Relaxed structures from a DFT study of these cases:
- I in place of one Al atom in the top plane of the Al-terminated RuAl(100) surface
- I in place of one Al atom 2.8 Å below the Al-terminated RuAl(100) surface
- I in place of one Al atom 5.8 Å below the Al-terminated RuAl(100) surface

They can include metastable forms, forms that only their symmetry keeps from distorting, and reference structures, such as a clean host or a free molecule. Many lattices were held, and may come from another functional. Learned potentials proposed many of the starting structures, and made any amorphous part.

A slab (39 Al, 1 I and 32 Ru atoms), relaxed in rev-vdW-DF2 with the first 24 atoms held:
72
Lattice="8.4615 0 0 0 8.4615 0 0 0 25.5" pbc="T T F"
Al 0 0 5.5
Al 4.231 0 5.5
Al 2.115 2.115 5.5
Al 6.346 2.115 5.5
Al 0 4.231 5.5
Al 4.231 4.231 5.5
Al 2.115 6.346 5.5
Al 6.346 6.346 5.5
Ru 2.115 0 6.996
Ru 6.346 0 6.996
Ru 0 2.115 6.996
Ru 4.231 2.115 6.996
Ru 2.115 4.231 6.996
Ru 6.346 4.231 6.996
Ru 0 6.346 6.996
Ru 4.231 6.346 6.996
Al 0 0 8.492
Al 4.231 0 8.492
Al 2.115 2.115 8.492
Al 6.346 2.115 8.492
Al 0 4.231 8.492
Al 4.231 4.231 8.492
Al 2.115 6.346 8.492
Al 6.346 6.346 8.492
Ru 2.116 0 9.989
Ru 6.346 0 9.989
Ru 0 2.114 9.984
Ru 4.231 2.115 9.989
Ru 2.117 4.231 9.984
Ru 6.345 4.231 9.984
Ru 0 6.347 9.984
Ru 4.231 6.346 9.989
Al 0.001 0 11.474
Al 4.232 0 11.482
Al 2.118 2.114 11.473
Al 6.345 2.113 11.474
Al 0.001 4.23 11.465
Al 4.232 4.231 11.474
Al 2.118 6.347 11.473
Al 6.345 6.347 11.474
Ru 2.115 0 12.984
Ru 6.348 -0.001 12.985
Ru 0.001 2.111 12.957
Ru 4.232 2.117 12.984
Ru 2.12 4.23 12.957
Ru 6.344 4.23 12.957
Ru 0.001 6.349 12.957
Ru 4.232 6.344 12.985
Al 0.002 -0.001 14.448
Al 2.134 2.098 14.439
Al 6.331 2.098 14.439
Al 0.002 4.23 14.4
Al 4.233 4.23 14.448
Al 2.134 6.363 14.439
Al 6.331 6.363 14.438
Al 4.233 8.461 14.436
Ru 0.002 2.108 15.942
Ru 2.124 4.23 15.942
Ru 6.342 4.23 15.942
Ru 0.002 6.352 15.942
Ru 4.233 2.058 16.129
Ru 4.233 6.4 16.13
Ru 2.174 8.461 16.129
Ru 6.293 8.46 16.129
Al 0.003 4.23 17.227
Al 0.003 -0.001 17.251
Al 2.021 2.211 17.263
Al 6.445 2.211 17.263
Al 4.233 4.229 17.251
Al 2.021 6.249 17.264
Al 6.445 6.248 17.264
I 4.234 8.46 17.816

A slab (39 Al, 1 I and 32 Ru atoms), relaxed in rev-vdW-DF2 with the first 24 atoms held:
72
Lattice="8.4615 0 0 0 8.4615 0 0 0 25.5" pbc="T T F"
Al 0 0 5.5
Al 4.231 0 5.5
Al 2.115 2.115 5.5
Al 6.346 2.115 5.5
Al 0 4.231 5.5
Al 4.231 4.231 5.5
Al 2.115 6.346 5.5
Al 6.346 6.346 5.5
Ru 2.115 0 6.996
Ru 6.346 0 6.996
Ru 0 2.115 6.996
Ru 4.231 2.115 6.996
Ru 2.115 4.231 6.996
Ru 6.346 4.231 6.996
Ru 0 6.346 6.996
Ru 4.231 6.346 6.996
Al 0 0 8.492
Al 4.231 0 8.492
Al 2.115 2.115 8.492
Al 6.346 2.115 8.492
Al 0 4.231 8.492
Al 4.231 4.231 8.492
Al 2.115 6.346 8.492
Al 6.346 6.346 8.492
Ru 2.117 0 9.989
Ru 6.344 -0.001 9.99
Ru 0 2.116 9.984
Ru 4.231 2.113 9.988
Ru 2.115 4.231 9.985
Ru 6.347 4.23 9.985
Ru 0 6.346 9.984
Ru 4.231 6.348 9.988
Al 8.458 0.001 11.47
Al 2.118 2.117 11.472
Al 6.345 2.111 11.471
Al 0.003 4.233 11.473
Al 4.23 4.232 11.471
Al 2.118 6.345 11.473
Al 6.345 6.347 11.472
Al 4.23 8.46 11.483
Ru 2.101 0 12.963
Ru 0 2.113 12.955
Ru 4.234 2.124 12.966
Ru 2.122 4.232 12.966
Ru 6.344 4.227 12.957
Ru 4.232 6.337 12.97
Ru 0 6.353 12.96
Ru 6.353 8.459 12.972
Al 4.198 0.002 14.444
Al 2.121 2.122 14.436
Al 6.35 2.132 14.439
Al 8.46 4.249 14.435
Al 2.105 6.347 14.447
Al 6.363 6.311 14.438
Al 4.239 4.226 14.474
Al 0.005 8.456 14.477
Ru 6.282 8.457 15.924
Ru 2.138 0.012 15.988
Ru 4.252 2.042 16.003
Ru 0.001 2.123 15.954
Ru 2.113 4.233 15.986
Ru 6.359 4.205 16.013
Ru 4.243 6.407 15.979
Ru 8.458 6.359 16.034
Al 4.235 4.225 17.221
Al 8.431 0.036 17.314
Al 2.133 2.097 17.262
Al 6.359 2.057 17.347
Al 0.007 4.221 17.258
Al 2.144 6.38 17.266
Al 6.322 6.357 17.261
I 7.275 0.936 19.794

A slab (39 Al, 1 I and 32 Ru atoms), relaxed in rev-vdW-DF2 with the first 24 atoms held:
72
Lattice="8.4615 0 0 0 8.4615 0 0 0 25.5" pbc="T T F"
Al 0 0 5.5
Al 4.231 0 5.5
Al 2.115 2.115 5.5
Al 6.346 2.115 5.5
Al 0 4.231 5.5
Al 4.231 4.231 5.5
Al 2.115 6.346 5.5
Al 6.346 6.346 5.5
Ru 2.115 0 6.996
Ru 6.346 0 6.996
Ru 0 2.115 6.996
Ru 4.231 2.115 6.996
Ru 2.115 4.231 6.996
Ru 6.346 4.231 6.996
Ru 0 6.346 6.996
Ru 4.231 6.346 6.996
Al 0 0 8.492
Al 4.231 0 8.492
Al 2.115 2.115 8.492
Al 6.346 2.115 8.492
Al 0 4.231 8.492
Al 4.231 4.231 8.492
Al 2.115 6.346 8.492
Al 6.346 6.346 8.492
Ru 2.107 0 9.988
Ru 6.354 0 9.988
Ru 0 2.119 9.989
Ru 4.231 2.124 9.988
Ru 2.112 4.231 9.989
Ru 6.35 4.231 9.989
Ru 0 6.342 9.989
Ru 4.231 6.338 9.988
Al 4.231 0 11.386
Al 0 0 11.467
Al 2.115 2.116 11.479
Al 6.346 2.116 11.479
Al 0 4.231 11.49
Al 4.231 4.231 11.467
Al 2.115 6.346 11.479
Al 6.346 6.346 11.479
Ru 2.117 0 13.008
Ru 6.344 0 13.008
Ru 0 2.1 12.975
Ru 4.231 2.114 13.008
Ru 2.131 4.231 12.975
Ru 6.331 4.231 12.975
Ru 4.231 6.349 13.008
Ru 0 6.362 12.975
Al 0 0 14.484
I 4.231 0 14.465
Al 2.034 2.196 14.471
Al 6.427 2.196 14.471
Al 0 4.231 14.461
Al 4.231 4.231 14.484
Al 2.035 6.265 14.471
Al 6.427 6.265 14.471
Ru 2.139 0 16.069
Ru 6.322 0 16.069
Ru 0 2.103 16.08
Ru 4.231 2.091 16.069
Ru 2.127 4.231 16.081
Ru 6.334 4.231 16.081
Ru 0 6.358 16.08
Ru 4.231 6.37 16.069
Al 0 0 17.331
Al 2.112 2.119 17.33
Al 6.349 2.119 17.331
Al 0 4.231 17.307
Al 4.231 4.231 17.331
Al 2.111 6.343 17.331
Al 6.35 6.343 17.33
Al 4.231 0 17.489

A slab (39 Al, 1 I and 32 Ru atoms), relaxed in rev-vdW-DF2 with the first 24 atoms held:
72
Lattice="8.4615 0 0 0 8.4615 0 0 0 25.5" pbc="T T F"
Al 0 0 5.5
Al 4.231 0 5.5
Al 2.115 2.115 5.5
Al 6.346 2.115 5.5
Al 0 4.231 5.5
Al 4.231 4.231 5.5
Al 2.115 6.346 5.5
Al 6.346 6.346 5.5
Ru 2.115 0 6.996
Ru 6.346 0 6.996
Ru 0 2.115 6.996
Ru 4.231 2.115 6.996
Ru 2.115 4.231 6.996
Ru 6.346 4.231 6.996
Ru 0 6.346 6.996
Ru 4.231 6.346 6.996
Al 0 0 8.492
Al 4.231 0 8.492
Al 2.115 2.115 8.492
Al 6.346 2.115 8.492
Al 0 4.231 8.492
Al 4.231 4.231 8.492
Al 2.115 6.346 8.492
Al 6.346 6.346 8.492
Ru 2.114 0 10.021
Ru 6.348 0 10.021
Ru 0 2.114 10.021
Ru 4.231 2.106 9.986
Ru 2.106 4.231 9.986
Ru 6.356 4.231 9.986
Ru 0 6.348 10.021
Ru 4.231 6.356 9.986
I 0 0 11.521
Al 4.231 0 11.519
Al 2.198 2.198 11.512
Al 6.264 2.198 11.512
Al 0 4.231 11.519
Al 4.231 4.231 11.513
Al 2.198 6.264 11.512
Al 6.264 6.264 11.512
Ru 2.109 0 13.019
Ru 6.354 0 13.019
Ru 0 2.108 13.019
Ru 4.231 2.104 13.041
Ru 2.105 4.231 13.041
Ru 6.358 4.231 13.041
Ru 0 6.353 13.019
Ru 4.231 6.357 13.041
Al 4.231 0 14.527
Al 2.118 2.118 14.517
Al 6.344 2.118 14.517
Al 0 4.231 14.527
Al 4.231 4.231 14.511
Al 2.118 6.344 14.517
Al 6.344 6.344 14.517
Al 0 0.001 14.606
Ru 2.119 0 16.081
Ru 6.344 0 16.082
Ru 0 2.118 16.082
Ru 4.231 2.115 16.084
Ru 2.115 4.231 16.084
Ru 6.347 4.231 16.084
Ru 0.001 6.344 16.082
Ru 4.231 6.347 16.084
Al 4.231 0 17.346
Al 2.117 2.117 17.341
Al 6.345 2.117 17.341
Al 0 4.231 17.346
Al 4.231 4.231 17.339
Al 2.117 6.345 17.341
Al 6.345 6.345 17.342
Al 0.001 0 17.354
